Relaxed crystal structures

Ba3Si6O9N4 (P3), relaxed in HSE06:
{"group": "P3", "cell": {"a": 7.255, "c": 6.82}, "sites": [["Ba", "1a", 0, 0, 0], ["Ba", "1b", "1/3", "2/3", 0.1185], ["Ba", "1c", "2/3", "1/3", 0.1826], ["Si", "3d", 0.0403, 0.7864, 0.4806], ["Si", "3d", 0.4505, 0.0745, 0.6919], ["O", "3d", 0.0109, 0.7197, 0.2543], ["O", "3d", 0.1182, 0.4094, 0.5423], ["O", "3d", 0.3924, 0.0174, 0.9176], ["N", "1a", 0, 0, 0.5278], ["N", "3d", 0.4255, 0.2949, 0.6277]]}

Li3BN2 (P21/c), relaxed in HSE06:
{"group": "P2_1/c", "cell": {"a": 5.1, "b": 7.044, "c": 6.715, "beta": 113.04}, "sites": [["Li", "4e", 0.2443, 0.2073, 0.3136], ["Li", "4e", 0.2472, 0.5122, 0.1249], ["Li", "4e", 0.2505, 0.5148, 0.5002], ["B", "4e", 0.2848, 0.6807, 0.8239], ["N", "4e", 0.0661, 0.5617, 0.7822], ["N", "4e", 0.4951, 0.2025, 0.1347]]}

Hf3O3N2 (Cmcm), relaxed in HSE06:
{"group": "Cmcm", "cell": {"a": 4.03, "b": 10.525, "c": 10.541}, "sites": [["Hf", "4c", 0, 0.1912, 0.25], ["Hf", "8f", 0, 0.144, 0.5572], ["O", "4c", 0, 0.752, 0.25], ["O", "8f", 0, 0.0436, 0.1155], ["N", "8f", 0, 0.3, 0.0791]]}

LiSi2N3 (Cmc21), relaxed in HSE06:
{"group": "Cmc2_1", "cell": {"a": 9.196, "b": 5.281, "c": 4.77}, "sites": [["Li", "4a", 0, 0.1585, 0], ["Si", "8b", 0.1658, 0.3366, 0.4888], ["N", "4a", 0, 0.2253, 0.5681], ["N", "8b", 0.198, 0.3605, 0.127]]}

NaSi2N3 (Cmc21), relaxed in HSE06:
{"group": "Cmc2_1", "cell": {"a": 9.45, "b": 5.486, "c": 4.869}, "sites": [["Na", "4a", 0, 0.1632, 0], ["Si", "8b", 0.1707, 0.3463, 0.4735], ["N", "4a", 0, 0.2738, 0.516], ["N", "8b", 0.2193, 0.3747, 0.126]]}

MgSiN2 (Pna21), relaxed in HSE06:
{"group": "Pna2_1", "cell": {"a": 5.268, "b": 6.448, "c": 4.98}, "sites": [["Mg", "4a", 0.0847, 0.1228, 0], ["Si", "4a", 0.07, 0.6255, 0.0121], ["N", "4a", 0.0482, 0.5952, 0.3591], ["N", "4a", 0.1096, 0.1558, 0.4229]]}

Ba3Si6O12N2 (P-3), relaxed in HSE06:
{"group": "P-3", "cell": {"a": 7.53, "c": 6.518}, "sites": [["Ba", "1a", 0, 0, 0], ["Ba", "2d", "1/3", "2/3", 0.1001], ["Si", "6g", 0.2352, 0.828, 0.6099], ["N", "2d", "1/3", "2/3", 0.5638], ["O", "6g", 0.3611, 0.2964, 0.1721], ["O", "6g", 0.9851, 0.6818, 0.5877]]}
